Relaxed structures: Pd8Ga6SnGe

Biaxial strain was applied to Pd8Ga6SnGe in the (0001) plane. Positive strain is tensile. The atoms and the rest of the lattice relaxed, so that the only stress is the imposed one.

Pd8Ga6SnGe (R3), relaxed in BEEF-vdW (VASP):
{"group": "R3", "cell": {"a": 7.134, "c": 17.61}, "sites": [["Ga", "9b", 0.0426, 0.268, 0.6227], ["Ga", "9b", 0.0454, 0.2679, 0.1233], ["Ge", "3a", 0, 0, 0.8509], ["Pd", "3a", 0, 0, 0.5047], ["Pd", "3a", 0, 0, 0.9993], ["Pd", "9b", 0.089, 0.6894, 0.9035], ["Pd", "9b", 0.0949, 0.6807, 0.4068], ["Sn", "3a", 0, 0, 0.3516]]}

Pd8Ga6SnGe (R3), -0.5% biaxial strain in the (0001) plane, relaxed in r2SCAN (VASP):
{"group": "R3", "cell": {"a": 6.977, "c": 17.378}, "sites": [["Ga", "9b", 0.0421, 0.2662, 0.6227], ["Ga", "9b", 0.046, 0.2667, 0.1231], ["Ge", "3a", 0, 0, 0.8515], ["Pd", "3a", 0, 0, 0.5048], ["Pd", "3a", 0, 0, 0.9992], ["Pd", "9b", 0.0906, 0.6916, 0.9033], ["Pd", "9b", 0.0961, 0.6816, 0.4069], ["Sn", "3a", 0, 0, 0.3519]]}

Pd8Ga6SnGe (R3), -0.5% biaxial strain in the (0001) plane, relaxed in PBEsol (VASP):
{"group": "R3", "cell": {"a": 6.934, "c": 17.282}, "sites": [["Ga", "9b", 0.0419, 0.2665, 0.6227], ["Ga", "9b", 0.0454, 0.2672, 0.1231], ["Ge", "3a", 0, 0, 0.8518], ["Pd", "3a", 0, 0, 0.5049], ["Pd", "3a", 0, 0, 0.9999], ["Pd", "9b", 0.0913, 0.6926, 0.9031], ["Pd", "9b", 0.0972, 0.6833, 0.4068], ["Sn", "3a", 0, 0, 0.3518]]}

Pd8Ga6SnGe (R3), -0.5% biaxial strain in the (0001) plane, relaxed in BEEF-vdW (VASP):
{"group": "R3", "cell": {"a": 7.098, "c": 17.693}, "sites": [["Ga", "9b", 0.0425, 0.2672, 0.6228], ["Ga", "9b", 0.0453, 0.2676, 0.1234], ["Ge", "3a", 0, 0, 0.8511], ["Pd", "3a", 0, 0, 0.5046], ["Pd", "3a", 0, 0, 0.9994], ["Pd", "9b", 0.0899, 0.6901, 0.9033], ["Pd", "9b", 0.0954, 0.6812, 0.4068], ["Sn", "3a", 0, 0, 0.3517]]}

Pd8Ga6SnGe (R3), +0.5% biaxial strain in the (0001) plane, relaxed in r2SCAN (VASP):
{"group": "R3", "cell": {"a": 7.047, "c": 17.212}, "sites": [["Ga", "9b", 0.1081, 0.3994, 0.0441], ["Ga", "9b", 0.1123, 0.3995, 0.5437], ["Ge", "3a", 0, 0, 0.1491], ["Pd", "3a", 0, 0, 0.001], ["Pd", "3a", 0, 0, 0.4949], ["Pd", "9b", 0.0136, 0.7616, 0.2596], ["Pd", "9b", 0.0233, 0.7553, 0.763], ["Sn", "3a", 0, 0, 0.6483]]}

Pd8Ga6SnGe (R3), +0.5% biaxial strain in the (0001) plane, relaxed in PBEsol (VASP):
{"group": "R3", "cell": {"a": 7.004, "c": 17.11}, "sites": [["Ga", "9b", 0.1075, 0.399, 0.0441], ["Ga", "9b", 0.1111, 0.399, 0.5437], ["Ge", "3a", 0, 0, 0.1488], ["Pd", "3a", 0, 0, 0.0002], ["Pd", "3a", 0, 0, 0.4948], ["Pd", "9b", 0.0157, 0.7627, 0.2598], ["Pd", "9b", 0.0247, 0.7558, 0.7632], ["Sn", "3a", 0, 0, 0.6485]]}

Pd8Ga6SnGe (R3), +0.5% biaxial strain in the (0001) plane, relaxed in BEEF-vdW (VASP):
{"group": "R3", "cell": {"a": 7.169, "c": 17.531}, "sites": [["Ga", "9b", 0.1074, 0.398, 0.0441], ["Ga", "9b", 0.1106, 0.3984, 0.5434], ["Ge", "3a", 0, 0, 0.1494], ["Pd", "3a", 0, 0, 0.0008], ["Pd", "3a", 0, 0, 0.4951], ["Pd", "9b", 0.0134, 0.761, 0.2598], ["Pd", "9b", 0.0219, 0.7547, 0.763], ["Sn", "3a", 0, 0, 0.6485]]}

Pd8Ga6SnGe (R3), +1% biaxial strain in the (0001) plane, relaxed in r2SCAN (VASP) (doubtful):
{"group": "R3", "cell": {"a": 7.082, "c": 17.135}, "sites": [["Ga", "9b", 0.1075, 0.3988, 0.0441], ["Ga", "9b", 0.1122, 0.3993, 0.5437], ["Ge", "3a", 0, 0, 0.1494], ["Pd", "3a", 0, 0, 0.0012], ["Pd", "3a", 0, 0, 0.4947], ["Pd", "9b", 0.0128, 0.7609, 0.2596], ["Pd", "9b", 0.0224, 0.7541, 0.7628], ["Sn", "3a", 0, 0, 0.6485]]}

Pd8Ga6SnGe (R3), +1% biaxial strain in the (0001) plane, relaxed in PBEsol (VASP):
{"group": "R3", "cell": {"a": 7.038, "c": 17.029}, "sites": [["Ga", "9b", 0.1068, 0.3984, 0.0442], ["Ga", "9b", 0.111, 0.3988, 0.5437], ["Ge", "3a", 0, 0, 0.1491], ["Pd", "3a", 0, 0, 0.0003], ["Pd", "3a", 0, 0, 0.4947], ["Pd", "9b", 0.0152, 0.7622, 0.2597], ["Pd", "9b", 0.0241, 0.7547, 0.763], ["Sn", "3a", 0, 0, 0.6487]]}

Pd8Ga6SnGe (R3), +1% biaxial strain in the (0001) plane, relaxed in BEEF-vdW (VASP):
{"group": "R3", "cell": {"a": 7.205, "c": 17.453}, "sites": [["Ga", "9b", 0.1068, 0.3973, 0.0441], ["Ga", "9b", 0.1104, 0.3981, 0.5435], ["Ge", "3a", 0, 0, 0.1497], ["Pd", "3a", 0, 0, 0.0009], ["Pd", "3a", 0, 0, 0.4949], ["Pd", "9b", 0.0128, 0.7604, 0.2597], ["Pd", "9b", 0.0212, 0.7536, 0.7628], ["Sn", "3a", 0, 0, 0.6487]]}

Pd8Ga6SnGe (R3), +1% biaxial strain in the (0001) plane, other dimensions held, relaxed in r2SCAN (VASP):
{"group": "R3", "cell": {"a": 7.082, "c": 17.293}, "sites": [["Ga", "9b", 0.1086, 0.3993, 0.0441], ["Ga", "9b", 0.1129, 0.3995, 0.5436], ["Ge", "3a", 0, 0, 0.1494], ["Pd", "3a", 0, 0, 0.0019], ["Pd", "3a", 0, 0, 0.4952], ["Pd", "9b", 0.0116, 0.7605, 0.2594], ["Pd", "9b", 0.0214, 0.7543, 0.7628], ["Sn", "3a", 0, 0, 0.6484]]}

Pd8Ga6SnGe (R3), +1% biaxial strain in the (0001) plane, other dimensions held, relaxed in PBEsol (VASP):
{"group": "R3", "cell": {"a": 7.038, "c": 17.193}, "sites": [["Ga", "9b", 0.1079, 0.3989, 0.0441], ["Ga", "9b", 0.1116, 0.399, 0.5436], ["Ge", "3a", 0, 0, 0.1491], ["Pd", "3a", 0, 0, 0.0009], ["Pd", "3a", 0, 0, 0.4951], ["Pd", "9b", 0.0141, 0.7619, 0.2596], ["Pd", "9b", 0.0232, 0.7551, 0.763], ["Sn", "3a", 0, 0, 0.6486]]}

Pd8Ga6SnGe (R3), +1% biaxial strain in the (0001) plane, other dimensions held, relaxed in BEEF-vdW (VASP):
{"group": "R3", "cell": {"a": 7.205, "c": 17.61}, "sites": [["Ga", "9b", 0.1076, 0.3977, 0.044], ["Ga", "9b", 0.1109, 0.3983, 0.5433], ["Ge", "3a", 0, 0, 0.1497], ["Pd", "3a", 0, 0, 0.0015], ["Pd", "3a", 0, 0, 0.4954], ["Pd", "9b", 0.0117, 0.76, 0.2596], ["Pd", "9b", 0.0203, 0.7538, 0.7628], ["Sn", "3a", 0, 0, 0.6486]]}
